Relaxed surfaces of Mn3Pd20P6 (Fm-3m)

Miller indices refer to the conventional cell with roughly a = 12.1 Å. A slab's termination, or an adsorbate's site, needn't be the most stable one. Unless it was free, the lattice is the bulk crystal's, which may come from another functional.

A (111) slab (6 Mn, 12 P and 40 Pd atoms, net moment 9.8 μB), relaxed in r2SCAN:
58
Lattice="8.4837 0 0 -4.2418 7.3471 0 0 0 26.4973" pbc="T T F"
Pd -2.031 3.726 7.318
Pd 2.031 3.726 7.318
Pd 0 7.243 7.318
Pd 1.508 0.871 7.448
Pd 6.976 0.871 7.448
Pd 4.242 5.606 7.448
P 0 2.621 7.818
P -1.972 6.036 7.818
P 1.972 6.036 7.818
Mn 4.242 2.449 8.164
Pd 0 4.898 8.778
Mn 0 0 9.712
Pd -1.437 2.502 9.792
Pd 1.437 2.502 9.792
Pd -2.793 4.852 9.792
Pd 2.793 4.852 9.792
Pd -1.356 7.34 9.792
Pd 1.356 7.34 9.792
Pd 4.242 2.449 10.838
Mn 0 4.898 11.476
P 2.244 1.296 11.627
P 6.239 1.296 11.627
P 4.242 4.755 11.627
Pd 0 1.675 12.155
Pd -2.791 6.51 12.155
Pd 2.791 6.51 12.155
Pd 4.242 0.124 12.438
Pd 2.228 3.612 12.438
Pd 6.255 3.612 12.438
Pd 2.227 1.286 14.06
Pd 6.257 1.286 14.06
Pd 4.242 4.776 14.06
Pd 0 3.222 14.342
Pd -1.451 5.736 14.342
Pd 1.451 5.736 14.342
P 4.242 0.142 14.871
P 2.244 3.602 14.871
P 6.24 3.602 14.871
Mn 0 0 15.025
Pd 4.242 2.449 15.655
Pd 2.794 0.047 16.707
Pd 5.69 0.047 16.707
Pd 1.437 2.396 16.707
Pd 7.046 2.396 16.707
Pd 2.885 4.904 16.707
Pd 5.598 4.904 16.707
Mn 0 4.898 16.779
Pd 0 0 17.72
Mn 4.242 2.449 18.329
P 0 2.274 18.681
P -2.272 6.21 18.681
P 2.272 6.21 18.681
Pd -1.507 4.028 19.048
Pd 1.507 4.028 19.048
Pd 0 6.638 19.048
Pd 2.03 1.172 19.182
Pd 6.453 1.172 19.182
Pd 4.242 5.003 19.182

A (110) slab (9 Mn, 18 P and 60 Pd atoms, net moment 14.1 μB), relaxed in r2SCAN with the first 29 atoms held:
87
Lattice="8.4837 0 0 0 11.9977 0 0 0 25.6709" pbc="T T F"
Pd 4.242 5.999 11.382
Pd 1.454 2.056 11.501
Pd 7.03 2.056 11.501
Pd 1.454 9.942 11.501
Pd 7.03 9.942 11.501
P 1.994 5.999 12.041
P 6.489 5.999 12.041
Pd 0 4.582 12.052
Pd 0 7.416 12.052
P 2.248 0 12.295
P 6.236 0 12.295
Pd 4.242 1.417 12.285
Pd 4.242 10.58 12.285
Pd 2.788 3.943 12.835
Pd 5.695 3.943 12.835
Pd 2.788 8.055 12.835
Pd 5.695 8.055 12.835
Pd 0 0 12.954
Pd 2.238 1.417 14.289
Pd 6.246 1.417 14.289
P 4.242 2.82 14.289
Mn 0 2.999 14.289
Pd 1.335 5.999 14.289
Mn 4.242 5.999 14.289
Pd 7.149 5.999 14.289
Mn 0 8.998 14.289
P 4.242 9.177 14.289
Pd 2.238 10.58 14.289
Pd 6.246 10.58 14.289
Pd 0 0.002 7.308
Pd 2.89 3.999 7.448
Pd 5.594 3.999 7.448
Pd 2.89 8 7.454
Pd 5.593 8 7.454
P 2.328 0.001 7.745
P 6.156 0.001 7.745
Pd 4.242 1.394 7.791
Pd 4.242 10.607 7.79
P 1.975 5.999 8.003
P 6.508 5.999 8.003
Pd 0 4.614 8.082
Pd 0 7.388 8.079
Pd 1.496 2.035 8.591
Pd 6.988 2.035 8.591
Pd 1.493 9.965 8.59
Pd 6.99 9.965 8.59
Pd 4.242 5.997 8.768
Mn 4.242 3.027 9.888
Mn 4.242 8.974 9.888
Mn 0 0 10.02
P 0 3.177 10
P 0 8.82 10.001
Pd 1.994 4.593 10.077
Pd 6.489 4.593 10.077
Pd 1.993 7.404 10.077
Pd 6.491 7.404 10.077
Pd 2.911 11.996 10.056
Pd 5.573 11.996 10.056
Pd 0 11.987 15.637
Pd 2.774 3.923 15.739
Pd 5.709 3.923 15.739
Pd 2.772 8.075 15.737
Pd 5.712 8.075 15.737
P 2.255 -0.001 16.31
P 6.229 -0.001 16.31
Pd 4.242 1.406 16.263
Pd 4.242 10.594 16.261
Pd 0 4.558 16.463
Pd 0 7.439 16.464
P 1.997 5.999 16.582
P 6.487 5.999 16.582
Pd 1.478 2.056 17.242
Pd 7.006 2.056 17.242
Pd 1.478 9.938 17.244
Pd 7.006 9.938 17.244
Pd 4.242 5.998 17.362
Mn 4.242 3.282 18.072
Mn 4.242 8.716 18.068
Mn 0 11.996 18.33
Pd 1.929 4.585 18.447
Pd 6.554 4.585 18.447
Pd 1.93 7.41 18.449
Pd 6.553 7.41 18.449
Pd 2.855 -0.001 18.487
Pd 5.629 -0.001 18.487
P 0 3.274 18.605
P 0 8.719 18.606

A (100) slab (6 Mn, 12 P and 40 Pd atoms, net moment 9.3 μB), relaxed in r2SCAN:
58
Lattice="8.4837 0 0 0 8.4837 0 0 0 26.6361" pbc="T T F"
P 0 0 7.413
Mn 0 4.242 7.965
Pd 1.396 1.64 8.222
Pd 7.087 1.64 8.222
Pd 1.396 6.844 8.222
Pd 7.087 6.844 8.222
Pd 4.242 2.159 8.951
Pd 2.388 4.242 8.987
Pd 6.095 4.242 8.987
Pd 4.242 6.325 8.951
Mn 0 0 10.212
Pd 2.844 0 10.159
Pd 5.64 0 10.159
P 2.33 2.291 10.283
P 6.153 2.291 10.283
P 2.33 6.193 10.283
P 6.153 6.193 10.283
Pd 0 2.885 10.391
Pd 0 5.599 10.391
Pd 4.242 2.247 11.806
Pd 2.227 4.242 11.817
Pd 6.256 4.242 11.817
Pd 4.242 6.237 11.806
Pd 1.494 1.435 12.321
Pd 6.989 1.435 12.321
Pd 1.494 7.049 12.321
Pd 6.989 7.049 12.321
P 4.242 4.242 13.196
Mn 4.242 0 13.323
Mn 0 4.242 13.314
P 0 0 13.438
Pd 2.747 2.809 14.315
Pd 5.737 2.809 14.315
Pd 2.747 5.675 14.315
Pd 5.737 5.675 14.315
Pd 2.014 0 14.818
Pd 6.47 0 14.818
Pd 0 1.996 14.83
Pd 0 6.488 14.83
Pd 4.242 1.355 16.238
Pd 4.242 7.128 16.238
P 1.913 1.953 16.352
P 6.571 1.953 16.352
Mn 4.242 4.242 16.434
P 1.913 6.531 16.352
P 6.571 6.531 16.352
Pd 1.398 4.242 16.482
Pd 7.086 4.242 16.482
Pd 1.854 0 17.646
Pd 6.63 0 17.646
Pd 0 2.082 17.684
Pd 0 6.402 17.684
Pd 2.847 2.595 18.414
Pd 5.637 2.595 18.414
Pd 2.847 5.889 18.414
Pd 5.637 5.889 18.414
Mn 4.242 0 18.673
P 4.242 4.242 19.215

A (311) slab (9 Mn, 18 P and 60 Pd atoms, net moment 14.2 μB), relaxed in r2SCAN:
87
Lattice="8.4837 0 0 -4.2418 14.0686 0 0 0 24.2777" pbc="T T F"
Pd 0 0.069 7.276
Pd 4.242 3.599 7.399
Pd 2.865 8.513 7.366
Pd 5.618 8.513 7.366
Pd -1.436 13.222 7.455
Pd 1.436 13.222 7.455
P 2.062 4.282 7.578
P 6.422 4.282 7.578
P 0 11.471 7.781
Pd 2.021 1.949 8.06
Pd 6.463 1.949 8.06
Mn 4.242 11.709 8.144
Pd 0 9.045 8.167
Pd -1.374 6.323 8.501
Pd 1.374 6.323 8.501
Mn 4.242 6.341 8.455
Pd 0 3.824 8.648
P 0 1.372 9.143
Pd -1.941 10.812 9.056
Pd 1.941 10.812 9.056
Mn 4.242 1.202 9.318
P -1.971 8.432 9.401
P 1.971 8.432 9.401
Pd -2.784 13.613 9.701
Pd 2.784 13.613 9.701
Pd 2.796 4.232 9.812
Pd 5.688 4.232 9.812
Pd 4.242 9.022 9.774
Pd 0 12.628 9.944
Pd 0 7.738 10.716
Pd 1.438 2.179 10.866
Pd 7.045 2.179 10.866
Pd 2.782 6.859 10.971
Pd 5.702 6.859 10.971
Pd 4.242 11.403 10.967
Mn 0 4.989 11.126
P -1.988 12.02 11.221
P 1.988 12.02 11.221
P 4.242 5.102 11.472
Pd -2.001 9.6 11.601
Pd 2.001 9.6 11.601
Pd 4.242 2.641 11.773
Mn 0 0.003 12.14
Pd 2.915 0 12.139
Pd 5.568 0 12.139
Pd 0 11.426 12.499
Pd 2.24 4.467 12.677
Pd 6.243 4.467 12.677
P 0 8.964 12.806
P 2.256 2.048 13.056
P 6.228 2.048 13.056
Mn 4.242 9.07 13.146
Pd 0 2.663 13.312
Pd -1.46 7.206 13.307
Pd 1.46 7.206 13.307
Pd -2.801 11.893 13.412
Pd 2.801 11.893 13.412
Pd 4.242 6.325 13.563
Pd 4.242 1.439 14.332
Pd 0 5.043 14.509
Pd -1.448 9.836 14.462
Pd 1.448 9.836 14.462
Pd 1.456 0.46 14.578
Pd 7.028 0.46 14.578
P 2.27 5.636 14.879
P 6.213 5.636 14.879
Mn 0 12.862 14.958
P 4.242 12.698 15.132
Pd 2.302 3.256 15.222
Pd 6.182 3.256 15.222
Pd 4.242 10.244 15.619
Mn 0 7.729 15.821
Pd 2.869 7.746 15.776
Pd 5.615 7.746 15.776
Mn 0 2.365 16.14
Pd 4.242 5.024 16.113
Pd -2.225 12.121 16.218
Pd 2.225 12.121 16.218
P 4.242 2.597 16.496
P -2.183 9.789 16.697
P 2.183 9.789 16.697
Pd 2.805 0.847 16.824
Pd 5.678 0.847 16.824
Pd -1.377 5.556 16.915
Pd 1.377 5.556 16.915
Pd 0 10.47 16.867
Pd 4.242 14.003 17
